Relaxed crystal structures

Ti7PtAl24 (P4/mmm), relaxed in r2SCAN:
{"group": "P4/mmm", "cell": {"a": 7.667, "c": 8.467}, "sites": [["Ti", "1a", 0, 0, 0], ["Ti", "2f", 0, 0.5, 0], ["Ti", "4k", 0.2524, 0.2524, 0.5], ["Pt", "1c", 0.5, 0.5, 0], ["Al", "1b", 0, 0, 0.5], ["Al", "1d", 0.5, 0.5, 0.5], ["Al", "2e", 0, 0.5, 0.5], ["Al", "4j", 0.2526, 0.2526, 0], ["Al", "8s", 0.2504, 0, 0.2481], ["Al", "8t", 0.2456, 0.5, 0.2526]]}

Ti7Al24Sb (P4/mmm), relaxed in r2SCAN:
{"group": "P4/mmm", "cell": {"a": 7.792, "c": 8.46}, "sites": [["Ti", "1a", 0, 0, 0], ["Ti", "2f", 0, 0.5, 0], ["Ti", "4k", 0.2537, 0.2537, 0.5], ["Al", "1b", 0, 0, 0.5], ["Al", "1d", 0.5, 0.5, 0.5], ["Al", "2e", 0, 0.5, 0.5], ["Al", "4j", 0.2411, 0.2411, 0], ["Al", "8s", 0.2471, 0, 0.2517], ["Al", "8t", 0.2355, 0.5, 0.2564], ["Sb", "1c", 0.5, 0.5, 0]]}

LiTi7Al24 (P4/mmm), relaxed in r2SCAN:
{"group": "P4/mmm", "cell": {"a": 7.686, "c": 8.504}, "sites": [["Li", "1a", 0, 0, 0], ["Ti", "1c", 0.5, 0.5, 0], ["Ti", "2f", 0, 0.5, 0], ["Ti", "4k", 0.2474, 0.2474, 0.5], ["Al", "1b", 0, 0, 0.5], ["Al", "1d", 0.5, 0.5, 0.5], ["Al", "2e", 0, 0.5, 0.5], ["Al", "4j", 0.2491, 0.2491, 0], ["Al", "8s", 0.2567, 0, 0.2522], ["Al", "8t", 0.2511, 0.5, 0.2502]]}

SrTi7Al24 (P4/mmm), relaxed in r2SCAN:
{"group": "P4/mmm", "cell": {"a": 7.804, "c": 8.612}, "sites": [["Sr", "1a", 0, 0, 0], ["Ti", "1c", 0.5, 0.5, 0], ["Ti", "2f", 0, 0.5, 0], ["Ti", "4k", 0.2486, 0.2486, 0.5], ["Al", "1b", 0, 0, 0.5], ["Al", "1d", 0.5, 0.5, 0.5], ["Al", "2e", 0, 0.5, 0.5], ["Al", "4j", 0.2619, 0.2619, 0], ["Al", "8s", 0.2656, 0, 0.2584], ["Al", "8t", 0.254, 0.5, 0.2542]]}

Ti7AgAl24 (P4/mmm), relaxed in r2SCAN:
{"group": "P4/mmm", "cell": {"a": 7.698, "c": 8.498}, "sites": [["Ti", "1a", 0, 0, 0], ["Ti", "2f", 0, 0.5, 0], ["Ti", "4k", 0.2528, 0.2528, 0.5], ["Ag", "1c", 0.5, 0.5, 0], ["Al", "1b", 0, 0, 0.5], ["Al", "1d", 0.5, 0.5, 0.5], ["Al", "2e", 0, 0.5, 0.5], ["Al", "4j", 0.2491, 0.2491, 0], ["Al", "8s", 0.2491, 0, 0.2499], ["Al", "8t", 0.242, 0.5, 0.2543]]}

Ti7RuAl24 (P4/mmm), relaxed in r2SCAN:
{"group": "P4/mmm", "cell": {"a": 7.632, "c": 8.478}, "sites": [["Ti", "1a", 0, 0, 0], ["Ti", "2f", 0, 0.5, 0], ["Ti", "4k", 0.2511, 0.2511, 0.5], ["Ru", "1c", 0.5, 0.5, 0], ["Al", "1b", 0, 0, 0.5], ["Al", "1d", 0.5, 0.5, 0.5], ["Al", "2e", 0, 0.5, 0.5], ["Al", "4j", 0.2541, 0.2541, 0], ["Al", "8s", 0.2512, 0, 0.2474], ["Al", "8t", 0.2497, 0.5, 0.2502]]}

ScTi7Al24 (P4/mmm), relaxed in r2SCAN:
{"group": "P4/mmm", "cell": {"a": 7.692, "c": 8.583}, "sites": [["Sc", "1a", 0, 0, 0], ["Ti", "1c", 0.5, 0.5, 0], ["Ti", "2f", 0, 0.5, 0], ["Ti", "4k", 0.2497, 0.2497, 0.5], ["Al", "1b", 0, 0, 0.5], ["Al", "1d", 0.5, 0.5, 0.5], ["Al", "2e", 0, 0.5, 0.5], ["Al", "4j", 0.2543, 0.2543, 0], ["Al", "8s", 0.2538, 0, 0.2527], ["Al", "8t", 0.2512, 0.5, 0.2515]]}

Ti7WAl24 (P4/mmm), relaxed in r2SCAN:
{"group": "P4/mmm", "cell": {"a": 7.628, "c": 8.525}, "sites": [["Ti", "1a", 0, 0, 0], ["Ti", "2f", 0, 0.5, 0], ["Ti", "4k", 0.25, 0.25, 0.5], ["W", "1c", 0.5, 0.5, 0], ["Al", "1b", 0, 0, 0.5], ["Al", "1d", 0.5, 0.5, 0.5], ["Al", "2e", 0, 0.5, 0.5], ["Al", "4j", 0.2508, 0.2508, 0], ["Al", "8s", 0.251, 0, 0.2489], ["Al", "8t", 0.251, 0.5, 0.2497]]}
